Relaxed structures from a DFT study of a Si dangling bond (backed by two Si and one O) near the interface of La-doped HfO2/SiO2 on Si(001)

They can include metastable forms and reference structures, such as a clean host or a free molecule. Learned potentials proposed many of the starting structures, and made any amorphous part.

A periodic cell (H7Hf58La8O256Si244, charge -1), relaxed in HSE06:
573
Lattice="10.8885 10.8885 0 -10.8885 10.8885 0 -0.2157 0.2866 38.3443" pbc="T T T"
Si -3.541 12.388 0.158
Si 7.348 12.389 0.158
Si -4.466 6.604 0.343
Si 6.419 6.601 0.342
Si -7.341 9.473 0.303
Si 3.547 9.473 0.304
Si -1.642 3.965 0.468
Si 4.294 4.353 0.535
Si 1.63 7.021 0.47
Si -0.956 10.038 0.529
Si 9.934 10.039 0.528
Si -1.644 14.854 0.469
Si 4.297 15.244 0.532
Si 1.63 17.911 0.469
Si 0.678 0.954 0.633
Si 0.677 11.842 0.634
Si -5.582 8.324 1.536
Si 5.306 8.322 1.536
Si -5.358 13.515 1.511
Si 5.531 13.515 1.509
Si -2.873 5.508 1.71
Si -0.017 8.215 1.677
Si -2.876 16.396 1.711
Si -0.017 19.104 1.676
Si -0.141 2.78 1.831
Si -8.389 10.928 1.788
Si 2.499 10.928 1.787
Si -2.654 10.981 1.813
Si 8.235 10.981 1.813
Si -0.142 13.669 1.831
Si 2.761 5.527 1.863
Si 2.761 16.416 1.86
Si -6.854 12.306 2.943
Si 4.034 12.307 2.942
Si -1.452 6.878 2.997
Si -4.172 9.597 2.967
Si 6.717 9.596 2.966
Si -4.161 14.945 3.044
Si 6.729 14.945 3.042
Si -1.453 17.766 2.996
Si 1.308 4.145 3.087
Si -6.817 6.981 3.113
Si 4.071 6.981 3.115
Si 1.308 15.034 3.085
Si 1.256 9.537 3.18
Si 1.255 20.426 3.179
Si -1.456 1.485 3.256
Si -1.456 12.374 3.257
Si 2.692 2.766 4.386
Si -5.491 5.501 4.386
Si -0.09 5.523 4.394
Si 5.396 5.5 4.39
Si -2.811 8.235 4.363
Si 8.077 8.235 4.362
Si -5.532 10.949 4.358
Si 5.356 10.948 4.356
Si 2.692 13.654 4.385
Si -0.091 16.412 4.393
Si 2.66 8.231 4.505
Si -0.077 10.946 4.503
Si 10.811 10.945 4.503
Si -2.846 13.708 4.535
Si 8.043 13.708 4.534
Si 2.66 19.119 4.504
Si 4.011 15.05 5.747
Si 1.33 1.421 5.795
Si -1.431 4.185 5.803
Si 4.009 4.16 5.751
Si -4.127 6.852 5.757
Si 1.271 6.853 5.794
Si 6.762 6.853 5.758
Si -6.861 9.617 5.792
Si -1.471 9.577 5.781
Si 4.029 9.616 5.792
Si 9.417 9.577 5.78
Si -4.213 12.297 5.797
Si 1.33 12.31 5.795
Si 6.677 12.296 5.796
Si -1.431 15.075 5.803
Si 1.269 17.743 5.793
Si -0.067 2.796 7.126
Si 2.642 5.491 7.131
Si -5.503 8.222 7.115
Si -0.085 8.237 7.137
Si 5.385 8.22 7.117
Si -2.819 10.94 7.13
Si 8.067 10.937 7.131
Si -5.549 13.689 7.143
Si -0.067 13.685 7.125
Si 5.339 13.688 7.139
Si 2.641 16.378 7.126
Si -0.088 19.124 7.138
Si -2.779 5.532 7.168
Si -8.214 10.955 7.17
Si 2.674 10.954 7.169
Si -2.781 16.419 7.169
Si 1.287 4.143 8.495
Si -1.423 6.893 8.517
Si 4.012 6.86 8.476
Si -4.162 9.587 8.493
Si 1.292 9.584 8.506
Si 6.728 9.582 8.494
Si -6.889 12.336 8.524
Si -1.45 12.313 8.47
Si 4.003 12.335 8.521
Si 9.44 12.309 8.468
Si -4.163 15.037 8.496
Si 1.287 15.035 8.492
Si 6.728 15.034 8.492
Si -1.427 17.783 8.519
Si 4.009 17.752 8.471
Si 1.288 20.474 8.504
Si -0.066 0.095 9.841
Si -0.049 5.527 9.846
Si -5.493 10.979 9.845
Si -0.062 10.987 9.836
Si 5.387 10.969 9.844
Si 8.061 13.639 9.849
Si -0.058 16.408 9.843
Si 5.367 16.401 9.848
Si 2.618 2.788 9.872
Si 5.367 5.512 9.858
Si -2.796 8.248 9.857
Si 2.657 8.203 9.86
Si 8.081 8.237 9.864
Si -2.827 13.644 9.852
Si 2.614 13.672 9.864
Si 2.652 19.092 9.857
Si -1.424 4.125 11.123
Si -1.435 15.024 11.133
Si -4.152 6.875 11.204
Si -6.86 9.612 11.153
Si -1.439 9.645 11.171
Si 4.038 9.598 11.165
Si 9.442 9.638 11.17
Si -6.893 15.022 11.198
Si 3.995 15.022 11.185
Si 1.305 17.725 11.249
Si -4.155 17.758 11.224
Si 1.266 1.446 11.256
Si 1.322 6.829 11.258
Si -4.198 12.327 11.288
Si 1.268 12.335 11.257
Si 6.696 12.309 11.28
Si -2.785 5.43 12.477
Si -5.502 8.289 12.528
Si -0.07 8.285 12.484
Si 2.699 10.948 12.53
Si -8.188 10.956 12.539
Si -2.818 16.29 12.502
Si -0.095 19.16 12.496
Si -0.124 2.847 12.589
Si 2.698 5.438 12.633
Si 5.359 8.253 12.554
Si -2.756 10.985 12.594
Si 8.118 10.959 12.606
Si -5.614 13.698 12.647
Si -0.13 13.733 12.58
Si 5.254 13.669 12.626
Si 2.669 16.306 12.611
Si -1.401 6.826 13.739
Si -1.435 17.703 13.746
Si -6.843 6.882 13.838
Si -9.601 9.637 13.833
Si 1.313 9.624 13.845
Si 4.133 6.793 13.911
Si -4.124 9.62 13.932
Si 6.755 9.583 13.941
Si 6.693 15.037 13.879
Si -4.288 15.131 13.946
Si -1.47 1.504 13.977
Si 1.307 4.061 14.037
Si -1.482 12.418 13.988
Si 1.291 14.944 14.042
Si -6.988 12.318 14.071
Si 3.897 12.3 14.075
Si 0.242 5.848 15.109
Si -2.96 7.913 15.068
Si 2.524 8.017 15.075
Si -10.576 11.361 15.071
Si 0.304 11.352 15.057
Si 0.221 16.738 15.105
Si -2.998 18.757 15.108
Si 2.473 18.944 15.095
Si -5.261 5.787 15.169
Si -5.275 11.201 15.265
Si 5.615 11.175 15.264
Si 7.759 13.502 15.301
Si -3.167 13.556 15.281
Si -8.902 13.066 15.399
Si 1.977 13.054 15.394
O 1.351 6.965 15.535
Si -5.372 16.575 15.535
O 1.347 17.848 15.535
O -4.102 6.875 15.627
O -4.198 12.343 15.734
O 6.688 12.332 15.735
O -4.115 17.745 15.69
O -2.036 8.368 16.343
O -2.03 19.25 16.346
H -0.093 10.865 16.395
H 5.024 16.109 16.402
H -0.097 21.75 16.4
O -0.404 5.432 16.545
O -7.721 8.592 16.474
O 3.165 8.593 16.471
O -0.399 16.318 16.549
O -5.845 10.476 16.621
O 5.041 10.48 16.63
O -2.687 3.419 16.659
O -2.679 14.31 16.658
O 2.021 2.347 17.072
O 2.026 13.23 17.067
Si -7.095 9.781 17.352
Si 3.791 9.771 17.353
O -8.239 10.836 17.692
O 2.651 10.831 17.699
Si -1.98 8.309 17.936
Si -1.975 19.191 17.938
Si -0.37 5.63 18.123
Si -0.37 16.509 18.128
Si -2.757 3.97 18.171
Si -2.753 14.855 18.169
Si -8.977 12.142 18.295
Si 1.912 12.138 18.293
O -3.651 5.314 18.35
O -1.443 9.731 18.424
O 9.458 9.725 18.423
O -3.621 16.206 18.389
O -1.008 7.102 18.538
O -3.45 7.979 18.511
O 7.448 7.987 18.532
O -1.004 17.982 18.546
O 0.37 0.814 18.609
O 0.369 11.701 18.608
O -1.277 4.412 18.683
O -1.263 15.283 18.683
O 1.101 5.599 18.782
O -6.573 9.165 18.763
O 4.315 9.162 18.769
O 1.108 16.484 18.778
O -5.691 6.707 19.078
O 5.207 6.704 19.1
O -3.389 13.693 19.074
O 7.497 13.699 19.076
Si -4.072 6.634 19.188
Si -4.065 17.527 19.201
Si -0.585 10.677 19.419
Si 10.307 10.674 19.419
Si -6.611 7.857 19.735
Si 4.279 7.852 19.739
O -8.324 12.577 19.708
O 2.563 12.584 19.703
O -5.193 11.897 19.889
O 5.697 11.899 19.886
O 2.808 7.219 20.009
O 2.808 18.109 20.004
O 3.194 4.654 20.137
Si 2.047 5.784 20.076
O 3.205 15.549 20.13
Si 2.049 16.672 20.074
O 0.308 9.575 20.256
Si -4.337 13.193 20.267
Si 6.552 13.191 20.272
O 0.316 20.463 20.257
O -1.543 11.46 20.419
O 9.347 11.455 20.418
O -3.607 6.668 20.736
O -5.294 14.485 20.67
O 5.596 14.485 20.671
O -3.604 17.572 20.755
O -8.021 9.887 20.866
O 2.86 9.9 20.865
O -5.784 8.476 21.01
O 5.095 8.478 21.02
Hf -6.146 10.603 21.049
Hf 4.741 10.601 21.044
O 0.586 3.116 21.268
O 0.589 14.003 21.269
Si -6.626 15.192 21.3
Si 4.263 15.192 21.301
O 1.057 5.685 21.386
O 1.063 16.572 21.385
La -0.951 7.429 21.484
Si -9.482 9.791 21.479
Si 1.4 9.793 21.478
La -0.948 18.319 21.48
O -1.391 5.026 21.597
Hf 2.125 12.847 21.648
O -3.443 13.011 21.612
O 7.449 13.01 21.612
O -1.386 15.918 21.599
O -2.418 9.181 21.661
O 8.477 9.18 21.671
Hf -8.764 12.853 21.651
Si 0.056 4.438 21.978
Si 0.06 15.326 21.978
O 4.891 5.584 22.057
Hf -2.544 11.187 22.095
Hf 8.348 11.183 22.096
O 4.894 16.468 22.062
O -9.818 11.203 22.225
O 1.063 11.205 22.227
Hf -4.112 8.31 22.323
Hf 6.777 8.31 22.325
O -4.568 10.408 22.324
O 6.323 10.409 22.318
O -6.976 11.804 22.344
O 3.916 11.807 22.341
La -3.57 4.637 22.433
O 1.079 8.564 22.429
O -7.411 14.289 22.376
O 3.471 14.29 22.37
La -3.569 15.533 22.422
O 1.082 19.451 22.429
O -3.087 6.808 23.158
O -3.096 17.694 23.172
O -1.291 11.471 23.537
O 9.603 11.473 23.537
O 0.043 4.185 23.562
O 0.048 15.073 23.562
O 2.634 6.824 23.709
O 2.634 17.71 23.711
O -0.683 7.453 23.756
O -5.608 8.134 23.823
O 5.283 8.133 23.829
O -0.683 18.341 23.754
Hf 4.476 6.369 23.912
O -8.932 12.871 23.922
O 1.96 12.869 23.922
Hf 4.476 17.258 23.915
O -5.08 13.327 24.123
O 5.802 13.355 24.11
Hf -6.899 12.617 24.221
Hf 3.991 12.62 24.218
O -3.342 9.111 24.347
O 7.548 9.116 24.349
O -4.739 5.092 24.416
Hf 1.143 7.891 24.443
O -4.752 15.962 24.406
Hf 1.142 18.778 24.443
Hf 0.447 0.813 24.498
Hf 0.446 11.701 24.493
Hf -2.251 7.48 24.974
O -9.561 9.943 24.96
O 1.329 9.946 24.959
O -6.739 10.787 25.04
O 4.155 10.791 25.04
Hf -2.25 18.372 24.975
Hf -5.025 9.717 25.288
Hf 5.864 9.715 25.292
Hf -0.163 4.312 25.522
O 0.779 6.073 25.461
Hf -0.163 15.201 25.521
O 0.778 16.962 25.462
O -1.892 5.484 25.573
O -1.892 16.374 25.572
O -0.491 2.162 25.728
O -0.49 13.05 25.726
Hf -4.872 14.508 25.758
Hf 6.014 14.517 25.761
O 4.174 5.914 25.861
O 4.176 16.795 25.862
O -6.674 13.568 26.186
O 4.218 13.565 26.186
O 2.225 7.966 26.298
O -1.062 8.477 26.253
O 2.229 18.852 26.297
O -1.059 19.366 26.256
O -3.151 13.875 26.425
O 7.732 13.869 26.421
O -6.072 8.66 26.59
O 4.813 8.662 26.594
Hf -8.117 9.893 26.58
Hf 2.773 9.894 26.581
O -4.224 10.888 26.665
O 6.666 10.888 26.667
O 1.526 4.041 26.799
Hf 2.316 5.972 26.781
O -3.463 7.38 26.818
O -8.973 11.761 26.782
O 1.916 11.761 26.787
O 1.527 14.929 26.797
Hf 2.316 16.86 26.781
O -3.465 18.268 26.815
O -4.574 5.027 27.32
O -4.576 15.915 27.314
Hf -1.698 1.984 27.444
Hf -5.489 6.848 27.358
Hf 5.399 6.848 27.357
Hf -1.696 12.873 27.444
O -0.996 4.098 27.536
Hf -2.591 5.439 27.534
O -0.994 14.987 27.535
Hf -2.594 16.323 27.53
O -1.19 10.914 27.756
O 9.698 10.914 27.757
Hf -7.657 12.855 27.851
Hf 3.233 12.856 27.852
Hf -1.865 8.783 28.019
O -6.8 10.874 27.976
O 4.09 10.875 27.977
Hf -1.865 19.669 28.02
O 3.792 5.968 28.297
O 3.791 16.858 28.297
O 1.096 6.151 28.418
O 1.095 17.04 28.415
O -9.138 9.557 28.454
O 1.752 9.557 28.454
Hf -4.716 11.217 28.553
Hf 6.173 11.218 28.554
O -1.657 6.799 28.691
O -1.661 17.685 28.69
O -0.119 2.146 28.8
Hf 0.699 4.066 28.795
O -0.117 13.035 28.8
Hf 0.7 14.955 28.794
O -3.262 12.664 28.949
O 7.627 12.666 28.95
O -3.463 9.588 29.043
O 7.426 9.588 29.044
O 2.53 3.376 29.15
O -5.831 12.994 29.078
O 5.058 12.994 29.079
Hf -10.514 11.064 29.159
Hf 0.377 11.065 29.157
O 2.531 14.265 29.15
O -5.101 7.21 29.309
O 5.787 7.209 29.309
O -2.864 4.645 29.426
O -2.866 15.53 29.424
O -0.513 9.16 29.495
O -0.514 20.047 29.496
O -8.594 11.809 29.608
O 2.296 11.809 29.609
Hf 1.17 7.74 29.723
Hf 1.171 18.627 29.724
O -7.661 8.011 29.867
O 3.226 8.009 29.867
Hf -7.62 10.035 29.996
Hf 3.269 10.034 29.997
Hf -4.18 14.17 30.142
Hf 6.71 14.172 30.143
Hf 4.141 6.161 30.245
O -5.611 10.196 30.169
O 5.277 10.196 30.17
Hf 4.141 17.05 30.246
O -5.781 15.303 30.527
O 5.109 15.305 30.525
Hf -4.411 8.606 30.65
Hf 6.478 8.605 30.649
O -0.038 4.631 30.652
O -0.038 15.518 30.652
Hf -1.789 5.888 30.802
O 2.189 16.652 30.848
Hf -1.79 16.775 30.799
O 2.193 5.757 30.852
O -2.762 7.616 30.907
O -2.763 18.503 30.909
O -0.161 7.138 31.022
O -0.163 18.025 31.02
O -0.083 0.532 31.163
O 1.504 9.243 31.226
O -0.079 11.421 31.162
La -7.299 13.241 31.166
La 3.591 13.24 31.165
O 1.503 20.132 31.225
O -4.782 12.893 31.663
O 6.106 12.896 31.664
O 1.189 2.896 31.759
O -3.015 4.261 31.836
Si 1.343 4.668 31.808
O -5.757 7.409 31.766
O 5.13 7.411 31.765
O 1.192 13.786 31.761
O -3.015 15.148 31.834
Si 1.344 15.558 31.805
O -7.526 10.888 31.881
O 3.364 10.888 31.882
La -1.098 8.949 31.997
La -1.098 19.835 31.998
Si 0.059 1.781 32.185
Si 0.06 12.67 32.184
O -1.434 2.337 32.307
O -1.435 13.224 32.301
O -3.611 9.576 32.479
O 7.278 9.576 32.478
O 2.948 4.286 32.572
O 2.955 15.182 32.559
O -1.613 6.545 32.931
O -1.612 17.432 32.931
Si -2.398 3.387 33.06
Hf -8.582 9.695 33.083
Hf 2.307 9.695 33.084
Si -2.397 14.274 33.057
O 0.662 5.225 33.154
O 0.667 16.116 33.153
Si -6.238 7.424 33.33
Si 4.65 7.425 33.33
Si -4.849 12.847 33.285
Si 6.038 12.848 33.286
O -7.761 7.935 33.375
O 3.128 7.935 33.377
O -6.058 13.912 33.63
O 4.828 13.912 33.631
O 0.528 1.31 33.686
O 0.526 12.2 33.687
Si 3.986 4.438 33.8
O 4.802 5.852 33.764
O -5.089 11.337 33.811
O 5.798 11.337 33.81
Si 3.984 15.327 33.797
O 4.801 16.741 33.768
Si -0.738 5.606 33.875
O 0.31 9.715 33.883
Si -4.385 9.849 33.885
Si 6.503 9.85 33.884
O -3.497 13.449 33.903
O 7.389 13.45 33.905
Si -0.735 16.492 33.873
O 0.31 20.602 33.883
O -1.565 4.231 34.132
O -5.36 8.551 34.106
O 5.53 8.551 34.105
O -1.56 15.116 34.127
O -7.823 10.67 34.641
O 3.065 10.671 34.641
Si -10.836 11.071 34.78
Si 0.051 11.071 34.78
O 3.283 4.433 35.223
O -3.482 9.878 35.24
O 7.407 9.879 35.239
O 3.265 15.321 35.211
O -0.377 6.183 35.333
O -1.457 11.403 35.267
O 9.433 11.404 35.267
O -0.376 17.067 35.333
Si -8.268 11.292 36.033
Si 2.619 11.292 36.033
O -9.887 11 36.087
O 1 11 36.087
O -8.142 12.907 36.054
O 2.744 12.907 36.057
Si 2.511 3.58 36.34
O 0.971 4.081 36.34
Si -2.632 10.812 36.255
Si 8.257 10.813 36.254
Si 2.508 14.469 36.338
O 0.967 14.966 36.351
Si 0.096 5.413 36.67
Si 0.094 16.302 36.673
O -3.624 11.864 37.038
O 7.266 11.865 37.037
O -7.42 10.633 37.258
O 3.467 10.632 37.258
H -4.051 7.414 37.448
H 6.834 7.41 37.447
O -1.836 9.963 37.388
O 9.053 9.963 37.387
O -1.19 4.969 37.519
O 0.939 6.497 37.497
O -1.195 15.863 37.521
O 0.936 17.387 37.496
H 0.808 1.788 37.658
H 0.806 12.675 37.658
O 3.174 14.825 37.741
O 3.163 3.931 37.752
O -2.872 3.12 38.211
O 5.092 5.752 38.219
O 2.41 8.471 38.244
O -2.872 14.008 38.211
O 5.097 16.643 38.22
O 2.41 19.361 38.243
